Relaxed crystal structures

Ba7Cd2Te8 (R-3m), relaxed in r2SCAN+rVV10:
{"group": "R-3m", "cell": {"a": 9.748, "c": 25.524}, "sites": [["Cd", "6c", 0, 0, 0.0508], ["Ba", "3b", 0, 0, 0.5], ["Ba", "9d", 0.5, 0, 0.5], ["Ba", "9e", 0.5, 0, 0], ["Te", "18h", 0.1681, -0.1681, 0.0867], ["Te", "6c", 0, 0, 0.2507]]}

K12Cd6Te11 (Cm), relaxed in r2SCAN+rVV10:
{"group": "Im", "cell": {"a": 14.13, "b": 21.163, "c": 7.285, "beta": 91.14}, "sites": [["Cd", "4b", 0.019, 0.0646, 0.036], ["Cd", "4b", 0.0022, 0.2439, -0.0073], ["Cd", "4b", -0.0147, 0.4159, -0.0175], ["Te", "2a", 0.8775, 0, 0.7713], ["Te", "4b", 0.1194, 0.1562, 0.8096], ["Te", "4b", 0.8975, 0.1587, 0.215], ["Te", "4b", 0.1093, 0.3363, 0.1988], ["Te", "4b", 0.8831, 0.3248, 0.7754], ["Te", "2a", 0.59, 0, 0.2573], ["Te", "2a", 0.3605, 0, 0.6669], ["K", "2a", 0.3357, 0, 0.1465], ["K", "2a", 0.635, 0, 0.7893], ["K", "4b", 0.3613, 0.1727, 0.805], ["K", "4b", 0.6444, 0.166, 0.1875], ["K", "4b", 0.3601, 0.3421, 0.1926], ["K", "4b", 0.6424, 0.3236, 0.8319], ["K", "2a", 0.8329, 0, 0.2906], ["K", "2a", 0.106, 0, 0.6053]]}

Cs12Cd6Te11 (Cm), relaxed in r2SCAN+rVV10:
{"group": "Im", "cell": {"a": 15.256, "b": 21.851, "c": 7.834, "beta": 91.78}, "sites": [["Cd", "4b", 0.018, 0.0636, 0.034], ["Cd", "4b", 0.0062, 0.2433, 0.0019], ["Cd", "4b", -0.0069, 0.4159, -0.007], ["Te", "2a", 0.8875, 0, 0.7919], ["Te", "4b", 0.1141, 0.1558, 0.835], ["Te", "4b", 0.9094, 0.1583, 0.1993], ["Te", "4b", 0.1056, 0.3343, 0.1907], ["Te", "4b", 0.8986, 0.3266, 0.7999], ["Te", "2a", 0.5891, 0, 0.2908], ["Te", "2a", 0.3802, 0, 0.6654], ["Cs", "2a", 0.3394, 0, 0.1533], ["Cs", "2a", 0.6403, 0, 0.8151], ["Cs", "4b", 0.3622, 0.1719, 0.8164], ["Cs", "4b", 0.6495, 0.1686, 0.1891], ["Cs", "4b", 0.3606, 0.3388, 0.1839], ["Cs", "4b", 0.6513, 0.3286, 0.8424], ["Cs", "2a", 0.8364, 0, 0.3052], ["Cs", "2a", 0.1144, 0, 0.6128]]}

Na12Cd6Te11 (Cm), relaxed in r2SCAN+rVV10:
{"group": "Im", "cell": {"a": 12.408, "b": 19.904, "c": 7.28, "beta": 90.64}, "sites": [["Cd", "4b", 0.021, 0.0677, 0.038], ["Cd", "4b", -0.0151, 0.2469, -0.0026], ["Cd", "4b", -0.0303, 0.4162, -0.0002], ["Te", "2a", 0.8635, 0, 0.7532], ["Te", "4b", 0.1158, 0.163, 0.7838], ["Te", "4b", 0.8749, 0.1578, 0.2375], ["Te", "4b", 0.1067, 0.3371, 0.232], ["Te", "4b", 0.8522, 0.329, 0.7655], ["Te", "2a", 0.5879, 0, 0.2525], ["Te", "2a", 0.3389, 0, 0.7172], ["Na", "2a", 0.3288, 0, 0.1454], ["Na", "2a", 0.6194, 0, 0.8254], ["Na", "4b", 0.3588, 0.1758, 0.8456], ["Na", "4b", 0.6229, 0.1607, 0.1714], ["Na", "4b", 0.3569, 0.346, 0.173], ["Na", "4b", 0.6151, 0.3146, 0.8671], ["Na", "2a", 0.8314, 0, 0.3253], ["Na", "2a", 0.0968, 0, 0.6206]]}

Mg19Cd5Te23 (Amm2), relaxed in r2SCAN+rVV10:
{"group": "Amm2", "cell": {"a": 13.54, "b": 18.02, "c": 12.669}, "sites": [["Cd", "4c", 0.1267, 0, 0.093], ["Cd", "4d", 0, 0.0936, 0.9104], ["Cd", "2b", 0.5, 0, 0.627], ["Mg", "2b", 0.5, 0, 0.1221], ["Mg", "8f", 0.1607, 0.254, 0.131], ["Mg", "4e", 0.5, 0.2533, 0.1191], ["Mg", "4c", 0.1652, 0, 0.6275], ["Mg", "4d", 0, 0.3716, 0.8734], ["Mg", "8f", 0.3303, 0.1261, 0.8791], ["Mg", "8f", 0.3296, 0.3777, 0.8663], ["Te", "4c", 0.3241, 0, 0.0031], ["Te", "4d", 0, 0.243, -0.0021], ["Te", "8f", 0.3275, 0.2552, 0.0003], ["Te", "2a", 0, 0, 0.4979], ["Te", "4c", 0.3303, 0, 0.4981], ["Te", "8f", 0.1605, 0.1205, 0.2389], ["Te", "8f", 0.1583, 0.3791, 0.2619], ["Te", "4e", 0.5, 0.1266, 0.2449], ["Te", "4e", 0.5, 0.373, 0.2563]]}

K12Cd5BeTe11 (P1), relaxed in r2SCAN+rVV10:
{"group": "P1", "cell": {"a": 14.07, "b": 13.471, "c": 7.283, "alpha": 73.03, "beta": 90.87, "gamma": 56.98}, "sites": [["Cd", "1a", 0.992, 0.08, 0.018], ["Cd", "1a", 0.7328, 0.4696, 0.7298], ["Cd", "1a", 0.2276, 0.4915, 0.1899], ["Cd", "1a", 0.5455, 0.8185, 0.5371], ["Cd", "1a", 0.388, 0.154, 0.3642], ["Be", "1a", 0.0385, 0.8004, -0.007], ["Te", "1a", 0.8711, 0.9738, 0.7609], ["Te", "1a", 0.9389, 0.3076, 0.6217], ["Te", "1a", 0.2261, 0.6897, 0.9073], ["Te", "1a", 0.7122, 0.3053, 0.0385], ["Te", "1a", 0.0231, 0.6743, 0.2898], ["Te", "1a", 0.7483, 0.6513, 0.8422], ["Te", "1a", 0.4283, 0.3136, 0.4952], ["Te", "1a", 0.5232, 0.6472, 0.4221], ["Te", "1a", 0.1892, 0.3376, 0.0524], ["Te", "1a", 0.5803, -0.0183, 0.2375], ["Te", "1a", 0.3412, -0.0057, 0.6409], ["K", "1a", 0.3113, -0.0018, 0.1174], ["K", "1a", 0.6211, -0.0247, 0.7687], ["K", "1a", 0.8227, -0.0099, 0.2524], ["K", "1a", 0.0837, 0.0064, 0.5848], ["K", "1a", 0.1684, 0.3284, 0.5867], ["K", "1a", 0.5015, 0.6401, 0.95], ["K", "1a", 0.4612, 0.3162, -0.0231], ["K", "1a", 0.7811, 0.646, 0.3228], ["K", "1a", -0.0148, 0.6583, 0.7704], ["K", "1a", 0.6901, 0.2983, 0.521], ["K", "1a", 0.2705, 0.6638, 0.4279], ["K", "1a", 0.9472, 0.3344, 0.1304]]}

K12Cd6Te11 (Cm), relaxed in r2SCAN+rVV10:
{"group": "Im", "cell": {"a": 14.132, "b": 6.949, "c": 22.399, "beta": 90.36}, "sites": [["Cd", "4b", 0.019, 0.2011, 0.012], ["Cd", "4b", -0.0064, 0.2497, 0.332], ["Cd", "4b", -0.0032, 0.2519, 0.6658], ["Te", "2a", 0.8829, 0, 0.9281], ["Te", "2a", 0.6204, 0, 0.444], ["Te", "2a", 0.4004, 0, 0.5698], ["Te", "2a", 0.1115, 0, 0.4013], ["Te", "2a", 0.8856, 0, 0.2567], ["Te", "2a", 0.612, 0, 0.7633], ["Te", "2a", 0.3767, 0, 0.9], ["Te", "2a", 0.116, 0, 0.7326], ["Te", "2a", 0.8794, 0, 0.5966], ["Te", "2a", 0.6007, 0, 0.089], ["Te", "2a", 0.3872, 0, 0.2396], ["K", "2a", 0.3496, 0, 0.0559], ["K", "2a", 0.369, 0, 0.4058], ["K", "2a", 0.3603, 0, 0.7222], ["K", "2a", 0.6412, 0, 0.9341], ["K", "2a", 0.639, 0, 0.2812], ["K", "2a", 0.6389, 0, 0.6098], ["K", "2a", 0.863, 0, 0.4412], ["K", "2a", 0.8591, 0, 0.7757], ["K", "2a", 0.8432, 0, 0.0997], ["K", "2a", 0.1457, 0, 0.5596], ["K", "2a", 0.1287, 0, 0.8877], ["K", "2a", 0.1427, 0, 0.2342]]}

Mg17Cd5Be2Te23 (Amm2), relaxed in r2SCAN+rVV10:
{"group": "Amm2", "cell": {"a": 13.381, "b": 18.204, "c": 12.729}, "sites": [["Cd", "4c", 0.1035, 0, 0.093], ["Be", "4d", 0, 0.1565, 0.8469], ["Cd", "2b", 0.5, 0, 0.6315], ["Mg", "2b", 0.5, 0, 0.1118], ["Mg", "8f", 0.1655, 0.2463, 0.1252], ["Cd", "4e", 0.5, 0.2501, 0.1296], ["Mg", "4c", 0.1562, 0, 0.6329], ["Mg", "4d", 0, 0.3728, 0.8696], ["Mg", "8f", 0.3266, 0.1251, 0.8828], ["Mg", "8f", 0.329, 0.3798, 0.8715], ["Te", "4c", 0.3138, 0, 0.0038], ["Te", "4d", 0, 0.2418, -0.0114], ["Te", "8f", 0.3309, 0.2547, -0.0025], ["Te", "2a", 0, 0, 0.494], ["Te", "4c", 0.3262, 0, 0.5076], ["Te", "8f", 0.1643, 0.1198, 0.2412], ["Te", "8f", 0.1514, 0.3719, 0.2575], ["Te", "4e", 0.5, 0.1197, 0.2484], ["Te", "4e", 0.5, 0.3746, 0.2611]]}

K12Cd6Te11 (P1), relaxed in r2SCAN:
{"group": "P1", "cell": {"a": 10.335, "b": 8.832, "c": 21.208, "alpha": 66.57, "beta": 133.23, "gamma": 87.57}, "sites": [["Cd", "1a", 0.017, 0.038, 0.064], ["Cd", "1a", 0.0165, 0.0415, 0.9335], ["Cd", "1a", 0.0071, 0.008, 0.2459], ["Cd", "1a", 0.0011, 0.0141, 0.7535], ["Cd", "1a", 0.0099, -0.0003, 0.4192], ["Cd", "1a", 0.0047, 0.0015, 0.5853], ["Te", "1a", 0.8964, 0.7688, 0.0017], ["Te", "1a", 0.6958, 0.2384, 0.0184], ["Te", "1a", 0.6928, 0.2448, 0.698], ["Te", "1a", 0.3219, 0.7972, 0.2996], ["Te", "1a", 0.3225, 0.8046, 0.9804], ["Te", "1a", 0.0996, 0.2311, 0.3283], ["Te", "1a", 0.0829, 0.2389, 0.6545], ["Te", "1a", 0.902, 0.7904, 0.3313], ["Te", "1a", 0.91, 0.7845, 0.6776], ["Te", "1a", 0.6823, 0.2219, 0.3565], ["Te", "1a", 0.327, 0.7747, 0.647], ["K", "1a", 0.8126, 0.7538, 0.8183], ["K", "1a", 0.8345, 0.7369, 0.1476], ["K", "1a", 0.8207, 0.7299, 0.4839], ["K", "1a", 0.1786, 0.2934, 0.1811], ["K", "1a", 0.184, 0.2906, 0.5129], ["K", "1a", 0.1919, 0.2928, 0.8435], ["K", "1a", 0.46, 0.7283, 0.868], ["K", "1a", 0.4756, 0.7031, 0.207], ["K", "1a", 0.4665, 0.7324, 0.5309], ["K", "1a", 0.5437, 0.2997, 0.4667], ["K", "1a", 0.5293, 0.2726, 0.7974], ["K", "1a", 0.5724, 0.3112, 0.1366]]}

K16Cd8Te15 (P1), relaxed in r2SCAN+rVV10:
{"group": "P1", "cell": {"a": 7.332, "b": 13.263, "c": 28.232, "alpha": 36.74, "beta": 89.94, "gamma": 74.32}, "sites": [["Cd", "1a", 0.017, 0.038, 0.034], ["Cd", "1a", 0.0159, 0.037, 0.9372], ["Cd", "1a", 0.9957, 0.003, 0.1814], ["Cd", "1a", 0.9954, 0.0003, 0.8167], ["Cd", "1a", 0.9988, 0.9854, 0.3157], ["Cd", "1a", 0.9962, 0.9801, 0.6955], ["Cd", "1a", 0.9922, 0.9873, 0.4425], ["Cd", "1a", 0.9913, 0.9835, 0.5699], ["Te", "1a", 0.8928, 0.7594, 0.0905], ["Te", "1a", 0.6914, 0.2376, 0.0279], ["Te", "1a", 0.691, 0.2338, 0.794], ["Te", "1a", 0.3197, 0.7938, 0.1961], ["Te", "1a", 0.3192, 0.7932, 0.9584], ["Te", "1a", 0.0946, 0.2224, 0.166], ["Te", "1a", 0.095, 0.2162, 0.6672], ["Te", "1a", 0.9004, 0.7677, 0.3318], ["Te", "1a", 0.8965, 0.7672, 0.8424], ["Te", "1a", 0.671, 0.1996, 0.2986], ["Te", "1a", 0.668, 0.2103, 0.5471], ["Te", "1a", 0.3144, 0.7599, 0.4647], ["Te", "1a", 0.3088, 0.7334, 0.726], ["Te", "1a", 0.0864, 0.2179, 0.4193], ["Te", "1a", 0.8891, 0.761, 0.5903], ["K", "1a", 0.5039, 0.2229, 0.916], ["K", "1a", 0.5446, 0.29, 0.1399], ["K", "1a", 0.5343, 0.2878, 0.3916], ["K", "1a", 0.5465, 0.2719, 0.6487], ["K", "1a", 0.4601, 0.6775, 0.121], ["K", "1a", 0.4523, 0.711, 0.3541], ["K", "1a", 0.4431, 0.7178, 0.606], ["K", "1a", 0.4484, 0.7205, 0.8592], ["K", "1a", 0.1911, 0.2834, 0.0241], ["K", "1a", 0.19, 0.2821, 0.7624], ["K", "1a", 0.162, 0.2754, 0.2713], ["K", "1a", 0.1632, 0.274, 0.5218], ["K", "1a", 0.8335, 0.7211, 0.2238], ["K", "1a", 0.8328, 0.7208, 0.9863], ["K", "1a", 0.8158, 0.7049, 0.4836], ["K", "1a", 0.8086, 0.69, 0.7431]]}

K16Cd8Te15 (P1), relaxed in r2SCAN+rVV10:
{"group": "P1", "cell": {"a": 7.372, "b": 8.715, "c": 28.2, "alpha": 66.23, "beta": 89.94, "gamma": 65.21}, "sites": [["Cd", "1a", 0.017, 0.038, 0.0435], ["Cd", "1a", 0.0138, 0.0356, 0.9464], ["Cd", "1a", 1.0038, 0.0035, 0.1828], ["Cd", "1a", 0.9975, 0.0071, 0.8165], ["Cd", "1a", 0.0014, 0.0023, 0.3104], ["Cd", "1a", -0.0018, 0.0027, 0.6894], ["Cd", "1a", -0.0004, 0.0042, 0.4363], ["Cd", "1a", -0.0022, 0.0041, 0.5627], ["Te", "1a", 0.8858, 0.7676, 0.0271], ["Te", "1a", 0.6916, 0.2227, 0.0901], ["Te", "1a", 0.6865, 0.241, 0.8517], ["Te", "1a", 0.3221, 0.7958, 0.1436], ["Te", "1a", 0.3149, 0.7811, 0.9076], ["Te", "1a", 0.0987, 0.2307, 0.2197], ["Te", "1a", 0.0946, 0.2322, 0.7233], ["Te", "1a", 0.9059, 0.7781, 0.2744], ["Te", "1a", 0.9006, 0.7787, 0.7817], ["Te", "1a", 0.6774, 0.2315, 0.3449], ["Te", "1a", 0.6756, 0.2299, 0.5982], ["Te", "1a", 0.323, 0.7759, 0.402], ["Te", "1a", 0.3197, 0.7768, 0.6545], ["Te", "1a", 0.0956, 0.2313, 0.4715], ["Te", "1a", 0.901, 0.7773, 0.5278], ["K", "1a", 0.5115, 0.2581, 0.9685], ["K", "1a", 0.5473, 0.2958, 0.2104], ["K", "1a", 0.5423, 0.2852, 0.4641], ["K", "1a", 0.5446, 0.2873, 0.7169], ["K", "1a", 0.4613, 0.6943, 0.0376], ["K", "1a", 0.4592, 0.7253, 0.2803], ["K", "1a", 0.4549, 0.7225, 0.5346], ["K", "1a", 0.4527, 0.7289, 0.7876], ["K", "1a", 0.1819, 0.2909, 0.0924], ["K", "1a", 0.183, 0.2885, 0.8363], ["K", "1a", 0.1763, 0.2865, 0.3378], ["K", "1a", 0.174, 0.2865, 0.5904], ["K", "1a", 0.8336, 0.7272, 0.1529], ["K", "1a", 0.8143, 0.7366, 0.9127], ["K", "1a", 0.8225, 0.7228, 0.4079], ["K", "1a", 0.8193, 0.7237, 0.6608]]}

K16Cd8Te15 (C2), relaxed in r2SCAN+rVV10:
{"group": "C2", "cell": {"a": 25.657, "b": 7.328, "c": 56.317, "beta": 146.33}, "sites": [["Cd", "2a", 0, 0.09, 0], ["Cd", "4c", -0.0252, 0.1117, 0.0399], ["Cd", "4c", -0.0085, 0.0516, 0.1158], ["Cd", "4c", 0.0006, 0.0407, 0.1831], ["Cd", "4c", 0.0022, 0.0375, 0.2477], ["Cd", "4c", -0.0017, 0.0385, 0.3093], ["Cd", "4c", -0.0005, 0.0397, 0.373], ["Cd", "4c", 0.0003, 0.0393, 0.4368], ["Cd", "2b", 0, 0.0394, 0.5], ["Te", "4c", 0.1226, -0.1637, 0.0735], ["Te", "4c", 0.0987, 0.2773, 0.1254], ["Te", "4c", -0.1227, -0.1264, 0.0388], ["Te", "4c", 0.1078, -0.1659, 0.1906], ["Te", "4c", -0.128, 0.2333, 0.1046], ["Te", "4c", 0.1148, 0.2464, 0.2582], ["Te", "4c", -0.1032, -0.1858, 0.1757], ["Te", "4c", 0.1135, -0.1717, 0.3218], ["Te", "4c", -0.115, 0.246, 0.2344], ["Te", "4c", 0.1122, 0.2497, 0.3841], ["Te", "4c", -0.1155, -0.1704, 0.298], ["Te", "4c", 0.1134, -0.1702, 0.4479], ["Te", "4c", -0.1127, 0.2505, 0.3622], ["Te", "4c", 0.1138, 0.2491, 0.5115], ["Te", "4c", -0.1136, -0.1702, 0.4252], ["K", "4c", 0.1627, 0.3612, 0.0918], ["K", "4c", -0.1139, -0.3238, -0.0135], ["K", "4c", 0.1343, -0.2409, 0.1378], ["K", "4c", -0.1413, 0.3941, 0.0398], ["K", "4c", 0.1383, 0.3591, 0.2031], ["K", "4c", -0.1443, -0.283, 0.0978], ["K", "4c", 0.1437, -0.2774, 0.2691], ["K", "4c", -0.1384, 0.3476, 0.1631], ["K", "4c", 0.1403, 0.3548, 0.3316], ["K", "4c", -0.1491, -0.2722, 0.222], ["K", "4c", 0.1405, -0.2758, 0.395], ["K", "4c", -0.1443, 0.3532, 0.2867], ["K", "4c", 0.1413, 0.3547, 0.4585], ["K", "4c", -0.1404, -0.2758, 0.3517], ["K", "4c", 0.142, -0.2758, 0.5222], ["K", "4c", -0.1412, 0.3548, 0.4148]]}
